Relaxed structures from a DFT study of these cases:
- MoCl5 adsorbed on TiN(111), with a full layer of NH in the places of the next N
- the reaction N-H* + MoCl5 → N-MoCl4* + HCl on TiN(111), with a full layer of NH in the places of the next N

They can include metastable forms and reference structures, such as a clean host or a free molecule. Learned potentials proposed many of the starting structures, and made any amorphous part.

A slab (Cl5H12MoN48O12Ti48, net moment 2 μB), relaxed in r2SCAN+rVV10 with the first 48 atoms held:
126
Lattice="10.3475 0 0 -5.1737 8.9612 0 0 0 30" pbc="T T F"
O 1.725 0 6
O 6.898 0 6
O -0.862 1.494 6
O 4.312 1.494 6
O 1.725 2.987 6
O 6.898 2.987 6
O -0.862 4.481 6
O 4.312 4.481 6
O -3.449 5.974 6
O 1.725 5.974 6
O -0.862 7.468 6
O 4.312 7.468 6
Ti 3.449 0 6.95
Ti 8.623 0 6.95
Ti 0.862 1.494 6.95
Ti 6.036 1.494 6.95
Ti -1.725 2.987 6.95
Ti 3.449 2.987 6.95
Ti 0.862 4.481 6.95
Ti 6.036 4.481 6.95
Ti -1.725 5.974 6.95
Ti 3.449 5.974 6.95
Ti -4.312 7.468 6.95
Ti 0.862 7.468 6.95
N 0 0 8.17
N 5.174 0 8.17
N 2.587 1.494 8.17
N 7.761 1.494 8.17
N 0 2.987 8.17
N 5.174 2.987 8.17
N -2.587 4.481 8.17
N 2.587 4.481 8.17
N 0 5.974 8.17
N 5.174 5.974 8.17
N -2.587 7.468 8.17
N 2.587 7.468 8.17
Ti 1.725 0 9.389
Ti 6.898 0 9.389
Ti -0.862 1.494 9.389
Ti 4.312 1.494 9.389
Ti 1.725 2.987 9.389
Ti 6.898 2.987 9.389
Ti -0.862 4.481 9.389
Ti 4.312 4.481 9.389
Ti -3.449 5.974 9.389
Ti 1.725 5.974 9.389
Ti -0.862 7.468 9.389
Ti 4.312 7.468 9.389
N 3.45 0 10.61
N 8.624 0.001 10.611
N 0.862 1.494 10.61
N 6.037 1.494 10.611
N -1.726 2.988 10.61
N 3.45 2.988 10.608
N 0.862 4.481 10.61
N 6.037 4.482 10.612
N -1.724 5.975 10.611
N 3.451 5.976 10.61
N -4.31 7.469 10.61
N 0.864 7.468 10.609
Ti 0.001 0 11.831
Ti 2.589 1.497 11.824
Ti 7.761 1.497 11.832
Ti -0.002 2.988 11.829
Ti 5.173 2.989 11.828
Ti -2.585 4.482 11.832
Ti 2.59 4.479 11.824
Ti 0 5.979 11.828
Ti 5.176 5.98 11.831
Ti -2.587 7.467 11.83
Ti 2.586 7.471 11.829
Ti 0.005 8.957 11.828
N 4.313 1.497 13.043
N 1.729 2.987 13.046
N -0.864 4.483 13.049
N 4.311 4.479 13.048
N 1.724 5.979 13.042
N -3.45 8.96 13.044
N 9.484 1.493 13.052
N 6.899 2.987 13.05
N -3.448 5.976 13.055
N -0.859 7.466 13.052
N 4.312 7.47 13.052
N 1.725 8.96 13.055
Ti 3.452 0.003 14.274
Ti 0.864 1.497 14.29
Ti 6.036 1.494 14.294
Ti -1.719 2.986 14.305
Ti 3.444 2.994 14.317
Ti 0.859 4.483 14.276
Ti 6.037 4.478 14.294
Ti -1.72 5.976 14.306
Ti 3.451 5.975 14.283
Ti -4.307 7.466 14.308
Ti 0.858 7.473 14.317
Ti 3.453 8.958 14.303
N 0.005 0.001 15.35
N 5.171 0.005 15.347
N 2.592 1.492 15.334
N -0.001 2.995 15.333
N 5.176 2.98 15.339
N 2.584 4.486 15.336
N 5.175 5.975 15.34
N 7.762 1.494 15.354
N -2.587 4.48 15.355
N 0.004 5.973 15.353
N -2.585 7.476 15.353
N 2.587 7.46 15.357
H 2.623 1.386 16.348
H 2.498 4.612 16.347
H 0.051 0.05 16.365
H 5.096 0.083 16.362
H 7.741 1.496 16.37
H 0.063 2.996 16.352
H 5.146 2.985 16.36
H 7.757 4.476 16.372
H 0.074 5.9 16.369
H 5.117 5.927 16.355
H 2.577 7.419 16.374
H -2.552 7.52 16.369
Cl 0.921 1.721 18.248
Cl 4.461 4.362 18.236
Cl 4.108 1.14 18.54
Cl 1.277 4.947 18.544
Mo 2.693 3.042 18.942
Cl 2.702 3.045 21.156

A slab (Cl5H12MoN48O12Ti48, net moment 2 μB), relaxed in r2SCAN+rVV10 with the first 48 atoms held:
126
Lattice="10.3475 0 0 -5.1737 8.9612 0 0 0 30" pbc="T T F"
O 1.725 0 6
O 6.898 0 6
O -0.862 1.494 6
O 4.312 1.494 6
O 1.725 2.987 6
O 6.898 2.987 6
O -0.862 4.481 6
O 4.312 4.481 6
O -3.449 5.974 6
O 1.725 5.974 6
O -0.862 7.468 6
O 4.312 7.468 6
Ti 3.449 0 6.95
Ti 8.623 0 6.95
Ti 0.862 1.494 6.95
Ti 6.036 1.494 6.95
Ti -1.725 2.987 6.95
Ti 3.449 2.987 6.95
Ti 0.862 4.481 6.95
Ti 6.036 4.481 6.95
Ti -1.725 5.974 6.95
Ti 3.449 5.974 6.95
Ti -4.312 7.468 6.95
Ti 0.862 7.468 6.95
N 0 0 8.17
N 5.174 0 8.17
N 2.587 1.494 8.17
N 7.761 1.494 8.17
N 0 2.987 8.17
N 5.174 2.987 8.17
N -2.587 4.481 8.17
N 2.587 4.481 8.17
N 0 5.974 8.17
N 5.174 5.974 8.17
N -2.587 7.468 8.17
N 2.587 7.468 8.17
Ti 1.725 0 9.389
Ti 6.898 0 9.389
Ti -0.862 1.494 9.389
Ti 4.312 1.494 9.389
Ti 1.725 2.987 9.389
Ti 6.898 2.987 9.389
Ti -0.862 4.481 9.389
Ti 4.312 4.481 9.389
Ti -3.449 5.974 9.389
Ti 1.725 5.974 9.389
Ti -0.862 7.468 9.389
Ti 4.312 7.468 9.389
N 3.45 0.001 10.608
N 8.622 0.001 10.61
N 0.862 1.494 10.61
N 6.037 1.494 10.611
N -1.724 2.987 10.611
N 3.45 2.989 10.61
N 0.863 4.481 10.61
N 6.037 4.482 10.609
N -1.723 5.974 10.61
N 3.449 5.976 10.611
N -4.312 7.469 10.609
N 0.863 7.468 10.611
Ti -0.002 0.003 11.829
Ti 5.173 0.002 11.828
Ti 2.589 1.493 11.824
Ti 7.762 1.493 11.832
Ti 0.001 2.991 11.832
Ti 5.179 2.994 11.828
Ti 2.587 4.485 11.83
Ti 7.76 4.48 11.829
Ti 0.002 5.972 11.831
Ti 5.174 5.972 11.828
Ti -2.584 7.472 11.824
Ti 2.588 7.47 11.832
N 1.728 0.002 13.046
N 4.313 1.492 13.043
N 1.724 2.989 13.044
N 6.897 5.971 13.042
N -0.862 7.471 13.047
N 4.309 7.467 13.048
N 6.899 0.001 13.051
N -0.863 1.495 13.052
N 6.899 2.99 13.055
N -0.862 4.48 13.052
N 4.315 4.484 13.052
N 1.726 5.975 13.055
Ti 8.629 0.004 14.304
Ti 0.865 1.493 14.291
Ti 6.036 1.495 14.295
Ti -1.721 2.992 14.303
Ti 3.451 2.987 14.274
Ti 0.866 4.485 14.307
Ti 6.031 4.478 14.317
Ti -1.724 5.976 14.282
Ti 3.453 5.975 14.306
Ti 0.863 7.474 14.296
Ti 6.033 7.468 14.277
Ti -1.729 8.959 14.314
N 5.175 0.009 15.342
N 2.592 1.497 15.335
N 0.004 2.989 15.348
N 5.171 2.984 15.348
N 0 5.976 15.341
N -2.591 7.464 15.334
N 5.173 8.955 15.334
N 7.763 1.495 15.354
N -2.586 4.489 15.356
N 2.588 4.475 15.352
N 5.178 5.977 15.352
N 2.588 7.471 15.355
H 2.636 1.607 16.349
H -2.656 7.35 16.346
H 5.137 0.01 16.362
H 7.745 1.494 16.37
H 0.052 2.94 16.363
H 5.095 2.912 16.363
H 2.621 4.431 16.368
H -2.595 4.53 16.373
H -0.055 6.019 16.357
H 5.246 6.057 16.368
H 2.588 7.475 16.372
H -5.117 8.95 16.353
Cl 0.863 1.339 18.244
Cl -0.83 7.594 18.233
Cl 4.064 1.859 18.553
Cl -4.024 7.074 18.558
Mo -2.568 8.948 18.947
Cl -2.559 8.947 21.161

A slab (Cl5H12MoN48O12Ti48, net moment 3 μB), relaxed in r2SCAN+rVV10 with the first 48 atoms held:
126
Lattice="10.3475 0 0 -5.1737 8.9612 0 0 0 30" pbc="T T F"
O 1.725 0 6
O 6.898 0 6
O -0.862 1.494 6
O 4.312 1.494 6
O 1.725 2.987 6
O 6.898 2.987 6
O -0.862 4.481 6
O 4.312 4.481 6
O -3.449 5.974 6
O 1.725 5.974 6
O -0.862 7.468 6
O 4.312 7.468 6
Ti 3.449 0 6.95
Ti 8.623 0 6.95
Ti 0.862 1.494 6.95
Ti 6.036 1.494 6.95
Ti -1.725 2.987 6.95
Ti 3.449 2.987 6.95
Ti 0.862 4.481 6.95
Ti 6.036 4.481 6.95
Ti -1.725 5.974 6.95
Ti 3.449 5.974 6.95
Ti -4.312 7.468 6.95
Ti 0.862 7.468 6.95
N 0 0 8.17
N 5.174 0 8.17
N 2.587 1.494 8.17
N 7.761 1.494 8.17
N 0 2.987 8.17
N 5.174 2.987 8.17
N -2.587 4.481 8.17
N 2.587 4.481 8.17
N 0 5.974 8.17
N 5.174 5.974 8.17
N -2.587 7.468 8.17
N 2.587 7.468 8.17
Ti 1.725 0 9.389
Ti 6.898 0 9.389
Ti -0.862 1.494 9.389
Ti 4.312 1.494 9.389
Ti 1.725 2.987 9.389
Ti 6.898 2.987 9.389
Ti -0.862 4.481 9.389
Ti 4.312 4.481 9.389
Ti -3.449 5.974 9.389
Ti 1.725 5.974 9.389
Ti -0.862 7.468 9.389
Ti 4.312 7.468 9.389
N 0.862 1.488 10.613
N 6.038 1.496 10.611
N -1.717 2.976 10.598
N 3.456 2.999 10.599
N 0.863 4.48 10.611
N 6.035 4.488 10.613
N -1.731 5.98 10.61
N 3.455 5.977 10.613
N -4.311 7.47 10.613
N 0.85 7.468 10.596
N -1.73 8.959 10.612
N 3.457 8.959 10.612
Ti 2.607 1.534 11.799
Ti 7.781 1.493 11.829
Ti -0.003 2.971 11.833
Ti 5.168 3.002 11.831
Ti -2.563 4.446 11.793
Ti 2.601 4.484 11.829
Ti -0.009 5.989 11.824
Ti 2.544 7.472 11.794
Ti -0.008 8.951 11.825
Ti 5.197 6.019 11.879
Ti -2.635 7.469 11.882
Ti -5.15 8.922 11.888
N 1.743 0.034 13.025
N 4.306 1.496 13.043
N 1.728 2.983 13.049
N 6.903 2.993 13.039
N -0.864 4.481 13.039
N 4.317 4.49 13.048
N -3.423 5.941 13.018
N 1.726 5.98 13.038
N -0.872 7.467 13.043
N 4.266 7.472 13.02
N 1.73 8.96 13.041
N -0.855 1.484 13.057
Ti 3.411 0.013 14.231
Ti 6.069 4.538 14.247
Ti -1.762 5.972 14.25
Ti 3.481 6.026 14.245
Ti 0.888 1.45 14.26
Ti 6.035 1.493 14.286
Ti 3.46 3.01 14.331
Ti 8.631 2.972 14.315
Ti 0.86 4.482 14.288
Ti 0.845 7.466 14.305
Ti 3.477 8.919 14.262
N 5.171 0.013 15.307
N 2.602 1.507 15.329
N 7.759 1.487 15.338
N 0.005 2.988 15.338
N 5.186 3.003 15.335
N 2.592 4.498 15.337
N 7.764 4.469 15.322
N 0.001 5.971 15.325
N 2.572 7.468 15.34
N 10.312 0.048 15.533
N 5.153 5.961 15.451
N -2.472 7.444 15.563
H 4.857 5.362 16.224
H -1.734 7.66 16.249
H -0.309 0.627 16.332
H 2.578 1.421 16.344
H 5.27 2.967 16.348
H -2.494 4.487 16.342
H 2.508 4.549 16.35
H -0.042 5.898 16.344
Ti -4.259 7.478 16.274
H 0.001 8.96 16.332
H 7.696 1.465 16.353
H 0.027 3.071 16.354
H 2.518 7.455 16.356
Cl 1.644 0.081 18.121
Cl -1.308 4.793 18.341
Cl 5.769 6.097 18.288
Cl -0.146 7.982 18.363
Mo -2.259 6.943 18.623
Cl -2.565 7.13 20.856

A slab (Cl5H12MoN48O12Ti48, net moment 2.8 μB), relaxed in r2SCAN+rVV10 with the first 48 atoms held:
126
Lattice="10.3475 0 0 -5.1737 8.9612 0 0 0 30" pbc="T T F"
O 1.725 0 6
O 6.898 0 6
O -0.862 1.494 6
O 4.312 1.494 6
O 1.725 2.987 6
O 6.898 2.987 6
O -0.862 4.481 6
O 4.312 4.481 6
O -3.449 5.974 6
O 1.725 5.974 6
O -0.862 7.468 6
O 4.312 7.468 6
Ti 3.449 0 6.95
Ti 8.623 0 6.95
Ti 0.862 1.494 6.95
Ti 6.036 1.494 6.95
Ti -1.725 2.987 6.95
Ti 3.449 2.987 6.95
Ti 0.862 4.481 6.95
Ti 6.036 4.481 6.95
Ti -1.725 5.974 6.95
Ti 3.449 5.974 6.95
Ti -4.312 7.468 6.95
Ti 0.862 7.468 6.95
N 0 0 8.17
N 5.174 0 8.17
N 2.587 1.494 8.17
N 7.761 1.494 8.17
N 0 2.987 8.17
N 5.174 2.987 8.17
N -2.587 4.481 8.17
N 2.587 4.481 8.17
N 0 5.974 8.17
N 5.174 5.974 8.17
N -2.587 7.468 8.17
N 2.587 7.468 8.17
Ti 1.725 0 9.389
Ti 6.898 0 9.389
Ti -0.862 1.494 9.389
Ti 4.312 1.494 9.389
Ti 1.725 2.987 9.389
Ti 6.898 2.987 9.389
Ti -0.862 4.481 9.389
Ti 4.312 4.481 9.389
Ti -3.449 5.974 9.389
Ti 1.725 5.974 9.389
Ti -0.862 7.468 9.389
Ti 4.312 7.468 9.389
N 0.864 1.488 10.612
N 6.036 1.494 10.612
N -1.717 2.977 10.598
N 3.457 3 10.598
N 0.863 4.482 10.612
N 6.036 4.487 10.612
N -1.729 5.979 10.612
N 3.455 5.978 10.613
N -4.311 7.468 10.611
N 0.849 7.468 10.599
N -1.729 8.959 10.613
N 3.455 8.959 10.612
Ti 2.612 1.535 11.8
Ti 7.777 1.492 11.831
Ti -0.004 2.974 11.829
Ti 5.17 3.003 11.832
Ti -2.562 4.443 11.799
Ti 2.603 4.485 11.833
Ti -0.009 5.987 11.832
Ti 2.542 7.469 11.798
Ti -0.009 8.951 11.832
Ti 5.199 6.019 11.882
Ti -2.634 7.47 11.882
Ti -5.148 8.922 11.881
N 1.745 0.036 13.019
N -0.856 1.485 13.047
N 4.307 1.496 13.047
N 1.73 2.986 13.045
N 6.902 2.991 13.043
N -0.866 4.481 13.044
N -3.428 5.939 13.019
N 1.727 5.98 13.046
N 4.272 7.469 13.018
N 1.726 8.958 13.045
N 4.318 4.491 13.051
N -0.874 7.469 13.051
Ti 0.889 1.454 14.241
Ti 6.061 4.529 14.247
Ti -1.776 5.979 14.247
Ti 3.48 6.022 14.247
Ti 3.473 8.92 14.24
Ti -1.778 8.96 14.249
Ti 6.036 1.495 14.284
Ti -1.713 2.97 14.313
Ti 3.46 3.006 14.325
Ti 0.864 4.484 14.284
Ti 0.844 7.469 14.323
N 5.162 0.005 15.339
N 2.595 1.51 15.326
N 7.763 1.483 15.336
N 0.009 2.98 15.336
N 5.185 2.996 15.341
N -2.576 4.464 15.318
N 2.59 4.495 15.339
N -0.011 5.97 15.339
N 2.57 7.47 15.324
N -0.03 0.052 15.501
N 5.154 5.931 15.506
N -2.537 7.466 15.51
H 10.006 0.588 16.316
H 2.565 1.456 16.341
H -2.587 4.492 16.333
H 4.833 5.392 16.315
Ti -4.323 7.49 16.28
H -1.911 7.472 16.32
H 2.639 7.465 16.339
H 5.134 0.08 16.353
H 7.715 1.428 16.35
H 0.082 2.997 16.35
H 5.262 2.989 16.355
H 2.548 4.557 16.353
H -0.031 5.907 16.354
Cl 1.814 0.04 18.132
Cl 4.227 7.389 18.122
Cl -3.312 5.743 18.155
Mo 6.157 7.249 19.751
Cl 4.911 5.95 21.162
Cl -2.454 7.674 21.177

A slab (Cl5H12MoN48O12Ti48, net moment 2 μB), relaxed in r2SCAN+rVV10 with the first 48 atoms held:
126
Lattice="10.3475 0 0 -5.1737 8.9612 0 0 0 30" pbc="T T F"
O 1.725 0 6
O 6.898 0 6
O -0.862 1.494 6
O 4.312 1.494 6
O 1.725 2.987 6
O 6.898 2.987 6
O -0.862 4.481 6
O 4.312 4.481 6
O -3.449 5.974 6
O 1.725 5.974 6
O -0.862 7.468 6
O 4.312 7.468 6
Ti 3.449 0 6.95
Ti 8.623 0 6.95
Ti 0.862 1.494 6.95
Ti 6.036 1.494 6.95
Ti -1.725 2.987 6.95
Ti 3.449 2.987 6.95
Ti 0.862 4.481 6.95
Ti 6.036 4.481 6.95
Ti -1.725 5.974 6.95
Ti 3.449 5.974 6.95
Ti -4.312 7.468 6.95
Ti 0.862 7.468 6.95
N 0 0 8.17
N 5.174 0 8.17
N 2.587 1.494 8.17
N 7.761 1.494 8.17
N 0 2.987 8.17
N 5.174 2.987 8.17
N -2.587 4.481 8.17
N 2.587 4.481 8.17
N 0 5.974 8.17
N 5.174 5.974 8.17
N -2.587 7.468 8.17
N 2.587 7.468 8.17
Ti 1.725 0 9.389
Ti 6.898 0 9.389
Ti -0.862 1.494 9.389
Ti 4.312 1.494 9.389
Ti 1.725 2.987 9.389
Ti 6.898 2.987 9.389
Ti -0.862 4.481 9.389
Ti 4.312 4.481 9.389
Ti -3.449 5.974 9.389
Ti 1.725 5.974 9.389
Ti -0.862 7.468 9.389
Ti 4.312 7.468 9.389
N 3.449 0.001 10.61
N 8.623 0.001 10.611
N 0.863 1.494 10.61
N 6.038 1.496 10.611
N -1.724 2.988 10.61
N 3.45 2.988 10.61
N 0.864 4.48 10.61
N 6.037 4.482 10.612
N -1.724 5.975 10.609
N 3.45 5.975 10.611
N -4.312 7.468 10.611
N 0.863 7.469 10.609
Ti 0 0.004 11.831
Ti 5.176 0.001 11.827
Ti 2.586 1.499 11.829
Ti 7.763 1.499 11.832
Ti 0.001 2.985 11.829
Ti 5.173 2.99 11.831
Ti -2.585 4.481 11.83
Ti 2.591 4.479 11.829
Ti 0 5.976 11.823
Ti 5.172 5.977 11.833
Ti -2.586 7.467 11.827
Ti 2.589 7.469 11.83
N 1.722 0.004 13.046
N 6.899 0 13.048
N 4.31 1.498 13.045
N -0.864 4.48 13.043
N -3.448 5.974 13.049
N 1.727 5.977 13.042
N -0.86 7.467 13.047
N -0.861 1.494 13.056
N 1.726 2.986 13.051
N 6.9 2.988 13.052
N 4.312 4.48 13.056
N 4.312 7.468 13.052
Ti 3.447 0.007 14.283
Ti 0.863 1.501 14.311
Ti 6.036 1.492 14.291
Ti -1.72 2.986 14.306
Ti 3.446 2.992 14.312
Ti 0.863 4.483 14.267
Ti 6.044 4.479 14.301
Ti -1.72 5.981 14.301
Ti 3.45 5.972 14.303
Ti -4.308 7.469 14.294
Ti 0.856 7.468 14.303
Ti 3.449 8.955 14.301
N 5.168 0.008 15.329
N -2.581 4.478 15.342
N -0.001 5.977 15.34
N -2.59 7.478 15.33
N 2.588 7.462 15.34
N 2.588 1.494 15.353
N 7.758 1.489 15.352
N 0 2.997 15.353
N 5.175 2.983 15.354
N 2.581 4.487 15.351
N 5.18 5.975 15.351
N -5.17 8.96 15.355
H 5.149 0.041 16.349
H 0.102 5.801 16.345
H 2.643 1.405 16.369
H 7.735 1.473 16.368
H 5.171 2.961 16.371
H 0.03 3.081 16.368
H -2.531 4.549 16.358
H 2.493 4.513 16.367
H 5.197 5.987 16.368
H -2.593 7.503 16.35
H 2.506 7.461 16.358
H -5.151 8.957 16.371
Cl -2.466 5.954 18.27
Cl 1.352 8.234 18.269
Cl 3.411 0.153 18.548
Cl 0.667 5.038 18.507
Mo -0.55 7.081 18.935
Cl -0.52 7.024 21.149

A slab (Cl5H12MoN48O12Ti48, net moment 3 μB), relaxed in r2SCAN+rVV10 with the first 48 atoms held:
126
Lattice="10.3475 0 0 -5.1737 8.9612 0 0 0 30" pbc="T T F"
O 1.725 0 6
O 6.898 0 6
O -0.862 1.494 6
O 4.312 1.494 6
O 1.725 2.987 6
O 6.898 2.987 6
O -0.862 4.481 6
O 4.312 4.481 6
O -3.449 5.974 6
O 1.725 5.974 6
O -0.862 7.468 6
O 4.312 7.468 6
Ti 3.449 0 6.95
Ti 8.623 0 6.95
Ti 0.862 1.494 6.95
Ti 6.036 1.494 6.95
Ti -1.725 2.987 6.95
Ti 3.449 2.987 6.95
Ti 0.862 4.481 6.95
Ti 6.036 4.481 6.95
Ti -1.725 5.974 6.95
Ti 3.449 5.974 6.95
Ti -4.312 7.468 6.95
Ti 0.862 7.468 6.95
N 0 0 8.17
N 5.174 0 8.17
N 2.587 1.494 8.17
N 7.761 1.494 8.17
N 0 2.987 8.17
N 5.174 2.987 8.17
N -2.587 4.481 8.17
N 2.587 4.481 8.17
N 0 5.974 8.17
N 5.174 5.974 8.17
N -2.587 7.468 8.17
N 2.587 7.468 8.17
Ti 1.725 0 9.389
Ti 6.898 0 9.389
Ti -0.862 1.494 9.389
Ti 4.312 1.494 9.389
Ti 1.725 2.987 9.389
Ti 6.898 2.987 9.389
Ti -0.862 4.481 9.389
Ti 4.312 4.481 9.389
Ti -3.449 5.974 9.389
Ti 1.725 5.974 9.389
Ti -0.862 7.468 9.389
Ti 4.312 7.468 9.389
N 0.863 1.487 10.613
N 6.036 1.494 10.611
N -1.717 2.975 10.596
N 3.455 2.999 10.599
N 0.864 4.481 10.611
N 6.035 4.488 10.61
N -1.729 5.98 10.61
N 3.454 5.978 10.613
N -4.312 7.471 10.611
N 0.851 7.469 10.599
N -1.729 8.96 10.613
N 3.456 8.958 10.613
Ti 2.609 1.534 11.803
Ti 7.779 1.492 11.829
Ti -0.005 2.973 11.828
Ti 5.169 3.003 11.826
Ti -2.564 4.445 11.786
Ti 2.601 4.484 11.835
Ti -0.008 5.988 11.826
Ti 2.544 7.471 11.802
Ti -0.007 8.952 11.834
Ti 5.197 6.02 11.878
Ti -2.634 7.473 11.877
Ti -5.15 8.923 11.886
N 1.74 0.035 13.026
N 4.304 1.496 13.047
N 1.728 2.987 13.049
N 6.902 2.989 13.035
N -0.863 4.479 13.035
N 4.317 4.49 13.046
N -3.425 5.933 13.007
N 1.728 5.982 13.047
N -0.871 7.469 13.046
N 4.275 7.473 13.026
N 1.725 8.959 13.049
N -0.858 1.488 13.05
Ti 0.886 1.468 14.25
Ti 6.066 4.525 14.236
Ti -1.774 5.973 14.233
Ti 6.029 1.491 14.292
Ti -1.717 2.978 14.309
Ti 3.466 3.002 14.33
Ti 0.87 4.487 14.293
Ti 3.491 6.025 14.25
Ti 0.843 7.462 14.33
Ti 3.462 8.93 14.25
Ti -1.786 8.952 14.251
N 5.158 0 15.338
N 2.592 1.504 15.337
N 7.753 1.496 15.337
N 0.003 2.997 15.337
N 5.184 2.992 15.327
N -2.579 4.47 15.32
N 2.597 4.495 15.338
N -0.008 5.969 15.329
N 2.577 7.47 15.336
N -0.061 0.111 15.537
N 5.172 5.918 15.479
N -2.536 7.442 15.474
Ti -4.343 7.525 16.212
H 5.305 3.051 16.339
H -2.562 4.466 16.34
H 4.858 5.373 16.288
H -0.117 5.893 16.341
H -1.908 7.437 16.283
H 5.125 0.067 16.352
H -0.369 0.638 16.359
H 2.59 1.45 16.352
H 7.691 1.498 16.352
H 0.034 3.05 16.353
H 2.558 4.559 16.353
H 2.628 7.443 16.352
Cl 4.472 7.048 18.159
Cl -3.149 8.579 18.161
Cl 6.072 3.969 18.461
Cl -1.349 5.611 18.461
Mo 6.749 6.189 18.806
Cl 6.401 6.793 20.958

A slab (Cl4H11MoN48O12Ti48, net moment 2.5 μB), relaxed in r2SCAN+rVV10 with the first 48 atoms held:
124
Lattice="10.3475 0 0 -5.1737 8.9612 0 0 0 30" pbc="T T F"
O 1.725 0 6
O 6.898 0 6
O -0.862 1.494 6
O 4.311 1.494 6
O 1.725 2.987 6
O 6.898 2.987 6
O -0.862 4.481 6
O 4.311 4.481 6
O -3.449 5.974 6
O 1.725 5.974 6
O -0.862 7.468 6
O 4.312 7.468 6
Ti 3.449 0 6.95
Ti 8.623 0 6.95
Ti 0.862 1.494 6.95
Ti 6.036 1.494 6.95
Ti -1.725 2.987 6.95
Ti 3.449 2.987 6.95
Ti 0.862 4.481 6.95
Ti 6.036 4.481 6.95
Ti -1.725 5.974 6.95
Ti 3.449 5.974 6.95
Ti -4.311 7.468 6.95
Ti 0.862 7.468 6.95
N 0 0 8.169
N 5.174 0 8.169
N 2.587 1.494 8.169
N 7.761 1.494 8.169
N 0 2.987 8.169
N 5.174 2.987 8.169
N -2.587 4.481 8.169
N 2.587 4.481 8.169
N 0 5.974 8.169
N 5.174 5.974 8.169
N -2.587 7.468 8.169
N 2.587 7.468 8.169
Ti 1.725 0 9.389
Ti 6.898 0 9.389
Ti -0.862 1.494 9.389
Ti 4.311 1.494 9.389
Ti 1.725 2.987 9.389
Ti 6.898 2.987 9.389
Ti -0.862 4.481 9.389
Ti 4.311 4.481 9.389
Ti -3.449 5.974 9.389
Ti 1.725 5.974 9.389
Ti -0.862 7.468 9.389
Ti 4.312 7.468 9.389
N 3.454 0.007 10.609
N 8.621 -0.001 10.608
N 0.863 1.495 10.607
N 6.034 1.498 10.613
N 3.454 2.989 10.614
N 8.615 2.987 10.609
N 0.864 4.48 10.608
N 6.034 4.478 10.614
N -1.725 5.975 10.607
N 3.453 5.969 10.611
N -4.31 7.467 10.608
N 0.865 7.469 10.608
Ti 0.001 0.001 11.828
Ti 5.186 0.001 11.828
Ti 2.582 1.504 11.825
Ti 7.756 1.485 11.828
Ti -0.013 2.988 11.809
Ti -2.59 4.491 11.825
Ti 2.582 4.475 11.829
Ti 0.002 5.975 11.828
Ti 5.183 5.977 11.829
Ti -2.579 7.481 11.81
Ti 2.595 7.457 11.819
Ti 5.175 2.988 11.854
N -0.86 1.495 13.036
N 1.741 2.989 13.048
N -0.857 4.481 13.035
N 1.725 5.977 13.043
N 6.89 5.962 13.048
N -0.863 7.467 13.036
N 4.31 7.469 13.043
N -3.451 8.958 13.035
N 6.89 0.015 13.056
N 4.318 1.505 13.058
N 6.886 2.987 13.058
N 4.318 4.47 13.062
Ti -1.716 2.991 14.247
Ti -1.73 8.958 14.247
Ti 8.622 0.001 14.287
Ti 0.863 1.5 14.281
Ti 0.866 4.482 14.287
Ti -1.729 5.978 14.281
Ti 3.447 5.98 14.263
Ti 0.864 7.471 14.287
Ti 6.036 7.466 14.288
Ti 6.021 1.524 14.409
Ti 3.496 2.985 14.405
Ti 6.017 4.441 14.404
N 0.001 0.004 15.34
N 2.563 1.485 15.31
N 7.783 1.487 15.337
N -0.008 2.989 15.336
N -2.566 4.498 15.31
N 2.571 4.49 15.335
N -0.002 5.975 15.34
N 5.175 5.994 15.335
N -2.582 7.477 15.336
N 2.591 7.462 15.341
N -0.004 8.939 15.337
N 5.18 2.979 15.445
H 2.652 1.403 16.327
H 7.854 1.618 16.347
H 7.81 4.38 16.327
H -0.151 8.947 16.347
H 0.013 0.012 16.356
H -0.031 2.986 16.352
H 2.655 4.539 16.351
H 5.091 5.946 16.351
H -0.013 5.97 16.356
H -2.568 7.496 16.352
H 2.597 7.454 16.358
Mo 5.253 2.854 17.955
Cl 3.788 1.006 18.079
Cl 7.587 3.194 18.079
Cl 4.102 4.842 18.132
Cl 5.357 2.676 20.254
